Relaxed surfaces of LaCrSe3 (Pnma)

Miller indices refer to the conventional cell with roughly a = 8.2 Å, b = 4.0 Å, c = 13.8 Å. A slab's termination, or an adsorbate's site, needn't be the most stable one. Unless it was free, the lattice is the bulk crystal's, which may come from another functional.

A (101) slab (8 Cr, 8 La and 24 Se atoms), relaxed in r2SCAN+rVV10:
40
Lattice="3.9763 0 0 0 16.0594 0 0 0 29.9119" pbc="T T F"
Se 0.994 15.479 7.82
La 2.982 1.337 8.785
Se 2.982 4.328 8.774
Se 2.982 12.2 8.951
Cr 0.994 13.876 9.785
La 0.994 10.33 10.166
Se 0.994 7.251 10.307
Cr 0.994 4.591 10.422
Se 2.982 15.133 10.742
Se 0.994 2.11 10.946
Cr 2.982 7.251 12.006
Se 2.982 4.769 12.113
Se 0.994 12.637 12.086
Se 2.982 9.761 12.299
Cr 2.982 13.99 12.932
La 2.982 1.69 13.178
Se 0.994 7.319 13.732
Se 0.994 15.434 13.766
La 0.994 10.416 14.614
Se 0.994 3.354 14.808
Se 2.982 12.707 15.107
La 2.982 5.645 15.302
Se 2.982 0.627 16.149
Se 2.982 8.742 16.183
La 0.994 14.371 16.738
Cr 0.994 2.071 16.984
Se 0.994 6.3 17.617
Se 2.982 3.424 17.829
Se 0.994 11.292 17.803
Cr 0.994 8.81 17.91
Se 2.982 13.951 18.969
Se 0.994 0.928 19.174
Cr 2.982 11.47 19.494
Se 2.982 8.81 19.608
La 2.982 5.731 19.749
Cr 2.982 2.186 20.13
Se 0.994 3.861 20.964
Se 0.994 11.733 21.141
La 0.994 14.724 21.131
Se 2.982 0.583 22.096

A (100) slab (8 Cr, 8 La and 24 Se atoms), relaxed in r2SCAN+rVV10:
40
Lattice="3.9763 0 0 0 13.8468 0 0 0 32.1852" pbc="T T F"
Se 0.994 11.923 7.689
Se 2.982 7.085 9.007
La 0.994 9.283 9.052
Cr 2.982 12.812 9.06
Se 0.994 3.853 9.589
Se 0.994 0.119 10.298
Cr 0.994 6.116 10.579
Se 2.982 10.939 10.606
La 2.982 2.43 11.218
Se 0.994 8.387 11.908
Se 2.982 5.465 12.035
La 0.994 11.525 12.868
Cr 2.982 7.619 13.301
Se 2.982 13.806 13.277
Se 0.994 2.952 13.619
Se 2.982 9.836 14.529
Cr 0.994 0.741 14.798
Se 0.994 6.846 14.772
La 2.982 4.543 15.321
Se 0.994 12.353 15.966
Se 2.982 1.493 16.219
La 0.994 9.302 16.864
Se 2.982 6.999 17.414
Cr 2.982 13.104 17.387
Se 0.994 4.009 17.657
Se 2.982 10.893 18.567
Se 0.994 0.04 18.909
Cr 0.994 6.226 18.884
La 2.982 2.32 19.317
Se 0.994 8.381 20.151
Se 2.982 5.459 20.278
La 0.994 11.415 20.967
Se 0.994 2.906 21.579
Cr 2.982 7.729 21.606
Se 2.982 13.726 21.888
Se 2.982 9.993 22.597
Cr 0.994 1.032 23.125
La 2.982 4.562 23.134
Se 0.994 6.76 23.178
Se 2.982 1.922 24.496

A (001) slab (4 Cr, 4 La and 12 Se atoms), relaxed in r2SCAN+rVV10:
20
Lattice="3.9763 0 0 0 8.1345 0 0 0 28.3928" pbc="T T F"
Se 0.994 1.314 7.757
La 2.982 7.562 8.663
Se 2.982 4.307 9.081
Cr 0.994 2.814 9.864
Se 2.982 1.414 10.83
Se 0.994 6.81 10.801
Cr 2.982 5.287 11.433
Se 0.994 3.873 12.167
La 0.994 0.76 13.139
Se 2.982 6.53 13.663
Se 2.982 2.463 14.731
La 0.994 4.827 15.255
Se 0.994 7.94 16.226
Cr 2.982 1.22 16.961
Se 0.994 2.743 17.593
Se 2.982 5.481 17.563
Cr 0.994 6.881 18.529
Se 2.982 0.24 19.313
La 2.982 3.495 19.731
Se 0.994 5.381 20.636

A (103) slab (12 Cr, 12 La and 36 Se atoms), relaxed in r2SCAN+rVV10 with the first 20 atoms held:
60
Lattice="3.9763 0 0 0 28.0583 0 0 0 28.8895" pbc="T T F"
Se 2.982 8.122 13.041
Se 0.994 11.122 13.053
Se 2.982 14.102 13.142
Se 2.982 22.1 13.131
Cr 0.994 23.775 13.196
Se 2.982 25.392 13.189
La 2.982 0.503 14.017
La 2.982 5.122 14.119
Se 2.982 18.179 14.197
Cr 0.994 9.037 14.445
Cr 2.982 11.947 14.445
Se 0.994 2.804 14.692
La 0.994 15.862 14.771
La 0.994 20.48 14.873
Se 0.994 6.882 15.748
Se 0.994 23.65 15.7
Cr 2.982 25.267 15.694
Se 2.982 9.861 15.836
Se 0.994 12.861 15.849
Se 0.994 26.941 15.758
Se 0.994 27.932 8.638
Se 0.994 3.916 9.028
Se 2.982 15.07 9.06
Se 2.982 18.462 9.097
Se 2.982 7.135 9.231
Cr 0.994 16.723 9.255
Se 2.982 11.158 10.017
La 2.982 26.45 10.17
La 2.982 21.445 10.296
Cr 0.994 1.814 10.359
Cr 2.982 4.9 10.353
Se 0.994 23.767 10.375
La 0.994 8.774 10.709
La 0.994 13.248 10.834
Se 2.982 2.657 11.628
Cr 2.982 18.169 11.645
Se 0.994 16.594 11.686
Se 0.994 19.845 11.767
Se 0.994 5.698 11.868
Se 0.994 27.842 11.951
Se 2.982 21.2 16.938
Se 2.982 15.287 17.022
Se 2.982 1.138 17.122
Cr 0.994 2.815 17.244
Se 2.982 4.389 17.202
Se 0.994 18.326 17.262
La 2.982 7.735 18.056
La 2.982 12.21 18.181
Cr 0.994 16.084 18.537
Cr 2.982 19.17 18.531
Se 2.982 25.275 18.514
La 0.994 27.597 18.593
La 0.994 22.592 18.719
Se 0.994 9.826 18.872
Cr 2.982 4.261 19.634
Se 0.994 13.849 19.658
Se 0.994 2.521 19.792
Se 0.994 5.914 19.829
Se 2.982 17.068 19.861
Se 2.982 21.111 20.252
